Relaxed structures from a DFT study of the aqueous equilibrium [Ni(H2O)6]²⁺ + C2H6O2 ⇌ [Ni(C2H6O2)(H2O)4]²⁺ + 2 H2O; ligand, in any protonation state: ethylene glycol

They can include metastable forms and fragments. Learned potentials proposed many of the starting structures.

A dissolved species (2 C, 16 H, 1 Ni and 7 O atoms, charge +2, triplet), relaxed in B3LYP-D4 in a continuum of water:
26
pbc="F F F"
Ni -0.121 -0.594 0.899
O -0.991 1.567 -1.625
C 0.331 1.626 -2.187
C 1.075 0.339 -1.908
O 1.282 0.09 -0.504
H 0.876 2.485 -1.759
H 0.27 1.758 -3.279
H 2.054 0.379 -2.409
H 0.52 -0.528 -2.289
O -1.605 -0.892 -0.536
O -0.775 1.373 1.103
O -1.432 -1.33 2.342
O 1.283 -0.27 2.406
O 0.575 -2.532 0.592
H -1.544 2.262 -2.015
H 1.864 0.771 -0.129
H -1.614 -0.112 -1.135
H -1.444 -1.662 -1.104
H -1.615 1.456 1.582
H -0.956 1.68 0.181
H -2.369 -1.228 2.106
H -1.337 -0.915 3.215
H 2.134 -0.715 2.264
H 1.5 0.668 2.536
H 1.494 -2.573 0.279
H 0.542 -3.103 1.377

A dissolved species (2 C, 14 H, 1 Ni and 6 O atoms, charge +2, triplet), relaxed in B3LYP-D4 in a continuum of water:
23
pbc="F F F"
Ni -0.682 0.15 0.071
O 0.52 -0.544 -1.503
C 1.696 -1.18 -0.956
C 2.204 -0.39 0.23
O 1.083 -0.225 1.127
H 2.472 -1.264 -1.729
H 1.38 -2.187 -0.649
H 2.572 0.6 -0.082
H 3.011 -0.938 0.74
O -1.317 -1.79 0.485
O -1.755 0.793 1.724
O -0.089 2.103 -0.342
O -2.337 0.37 -1.16
H 0.783 0.193 -2.079
H 1.298 0.42 1.819
H -0.615 -2.357 0.845
H -1.656 -2.264 -0.292
H -1.349 1.534 2.203
H -1.896 0.1 2.39
H 0.64 2.422 0.215
H -0.794 2.765 -0.249
H -3.035 0.929 -0.782
H -2.137 0.759 -2.027

A dissolved species (2 C, 16 H, 1 Ni and 7 O atoms, charge +2, triplet), relaxed in B3LYP-D4 in a continuum of water:
26
pbc="F F F"
Ni -0.795 -0.324 0.627
O 2.112 -0.37 -1.194
C 1.828 0.853 -1.894
C 0.952 1.75 -1.046
O -0.34 1.185 -0.757
H 2.765 1.391 -2.108
H 1.328 0.623 -2.85
H 1.42 1.949 -0.072
H 0.812 2.707 -1.571
O 1.145 -0.397 1.388
O -1.341 -1.762 2.034
O -0.244 -1.72 -0.814
O -1.374 1.153 1.977
O -2.727 -0.304 -0.156
H -0.612 -2.347 2.3
H -3.416 -0.108 0.5
H 1.379 0.371 1.935
H -0.141 -2.62 -0.465
H -1.018 2.031 1.762
H 2.861 -0.821 -1.614
H 1.773 -0.388 0.63
H -2.998 -1.136 -0.576
H -1.113 0.985 2.898
H 0.656 -1.439 -1.109
H -2.057 -2.354 1.751
H -0.854 1.092 -1.575

A dissolved species (2 C, 16 H, 1 Ni and 7 O atoms, charge +2, triplet), relaxed in B3LYP-D4 in a continuum of water:
26
pbc="F F F"
Ni 0.62 -0.664 0.594
O -2.006 0.534 -1.271
C -1.505 1.881 -1.325
C 0.006 1.881 -1.235
O 0.507 1.345 0.005
H -1.791 2.352 -2.278
H -1.937 2.469 -0.497
H 0.449 1.266 -2.03
H 0.368 2.914 -1.347
O 1.18 -0.048 2.506
O 0.056 -1.309 -1.312
O 0.815 -2.646 1.206
O -1.376 -0.526 1.172
O 2.641 -0.668 0.079
H -2.926 0.515 -1.576
H 0.239 1.915 0.745
H 1.958 0.534 2.531
H 0.483 0.429 2.986
H -0.142 -2.259 -1.355
H -0.777 -0.848 -1.557
H 0.861 -2.742 2.172
H 0.092 -3.23 0.924
H -1.842 -0.17 0.377
H -1.788 -1.385 1.36
H 2.959 -1.521 -0.26
H 2.858 -0.021 -0.612

A dissolved species with 12 outer waters (2 C, 38 H, 1 Ni and 18 O atoms, charge +2, triplet), relaxed in B3LYP-D4 in a continuum of water:
59
pbc="F F F"
Ni 0.235 -0.484 -0.862
O 1.684 -1.095 -2.271
C 2.838 -1.564 -1.556
C 3.163 -0.629 -0.408
O 1.968 -0.44 0.381
H 3.7 -1.64 -2.236
H 2.592 -2.567 -1.182
H 3.493 0.351 -0.788
H 3.959 -1.058 0.22
O -0.035 -2.507 -0.526
O -1.086 0.063 0.653
O 0.622 1.556 -1.272
O -1.29 -0.51 -2.299
H 1.935 -0.33 -2.849
H 2.006 0.476 0.775
H -0.017 -2.907 0.377
H -0.813 -2.881 -1.001
H -0.789 0.775 1.282
H -1.393 -0.672 1.243
H 1.038 1.993 -0.495
H -0.166 2.096 -1.538
H -2.074 -0.035 -1.935
H -1.045 0.006 -3.116
O -1.857 -1.79 2.487
H -2.776 -2.08 2.594
H -1.315 -2.603 2.348
O 1.876 -1.781 2.854
H 1.246 -1.242 3.382
H 1.942 -1.316 1.992
O 0.093 -3.576 1.968
H 0.835 -3.044 2.368
H 0.286 -4.511 2.128
O -0.193 -0.382 4.159
H -0.354 -0.444 5.113
H -0.909 -0.904 3.724
O -3.109 0.998 -0.914
H -2.544 0.707 -0.159
H -4.028 0.806 -0.675
O -0.728 1.153 -4.354
H -1.046 1.892 -3.793
H 0.249 1.226 -4.313
O -2.194 3.712 3.283
H -2.914 3.792 2.637
H -1.829 4.609 3.351
O 1.848 2.105 1.106
H 1.103 2.141 1.764
H 2.573 2.648 1.45
O 1.992 1.22 -3.602
H 2.815 1.677 -3.83
H 1.676 1.602 -2.75
O -1.567 2.825 -2.233
H -2.287 2.338 -1.768
H -1.746 3.768 -2.105
O -2.162 -3.121 -2.149
H -1.943 -2.208 -2.445
H -1.928 -3.694 -2.895
O -0.336 1.823 2.563
H -0.296 1.152 3.285
H -0.997 2.507 2.83

A dissolved species with 12 outer waters (2 C, 40 H, 1 Ni and 19 O atoms, charge +2, triplet), relaxed in B3LYP-D4 in a continuum of water:
62
pbc="F F F"
Ni -0.053 -0.296 -0.268
O -3.236 0.341 -1.421
C -2.917 1.634 -1.945
C -1.452 1.698 -2.332
O -0.569 1.509 -1.222
H -3.523 1.838 -2.844
H -3.143 2.409 -1.192
H -1.213 0.918 -3.068
H -1.251 2.679 -2.792
O 0.958 0.864 1.161
O -1.141 -1.431 -1.66
O 0.512 -2.036 0.801
O -1.859 -0.136 0.852
O 1.585 -0.42 -1.498
H -4.219 0.214 -1.416
H -0.611 2.299 -0.625
H 1.454 1.639 0.786
H 0.301 1.268 1.777
H -1.372 -2.343 -1.358
H -2.003 -0.971 -1.762
H 1.248 -1.829 1.425
H -0.253 -2.343 1.343
H -2.527 0.057 0.145
H -2.087 -1.025 1.217
H 1.925 -1.307 -1.781
H 2.369 0.153 -1.313
O -0.581 3.667 0.432
H -0.905 3.238 1.257
H -1.189 4.398 0.246
O -5.926 0.035 -1.459
H -6.2 -0.889 -1.573
H -6.347 0.314 -0.63
O -1.979 -2.736 1.654
H -2.078 -3.319 0.864
H -2.353 -3.213 2.409
O 2.558 -0.976 2.314
H 2.473 -1.052 3.277
H 2.018 -0.188 2.059
O 4.727 0.741 1.542
H 4.455 0.885 0.609
H 4.098 0.064 1.869
O 3.831 3.195 2.464
H 3.414 3.085 3.332
H 4.176 2.298 2.227
O 3.642 1.289 -0.988
H 3.12 2.071 -0.693
H 4.16 1.582 -1.753
O 2.149 3.152 0.308
H 1.277 3.597 0.361
H 2.653 3.348 1.135
O -1.747 -3.965 -0.769
H -0.834 -4.339 -0.786
H -2.3 -4.557 -1.301
O 0.962 -4.325 -0.635
H 1.383 -5.025 -0.114
H 0.905 -3.539 -0.038
O -1.193 1.94 2.463
H -1.44 1.942 3.4
H -1.667 1.187 2.038
O 2.435 -2.831 -2.416
H 3.386 -2.972 -2.288
H 1.995 -3.486 -1.825
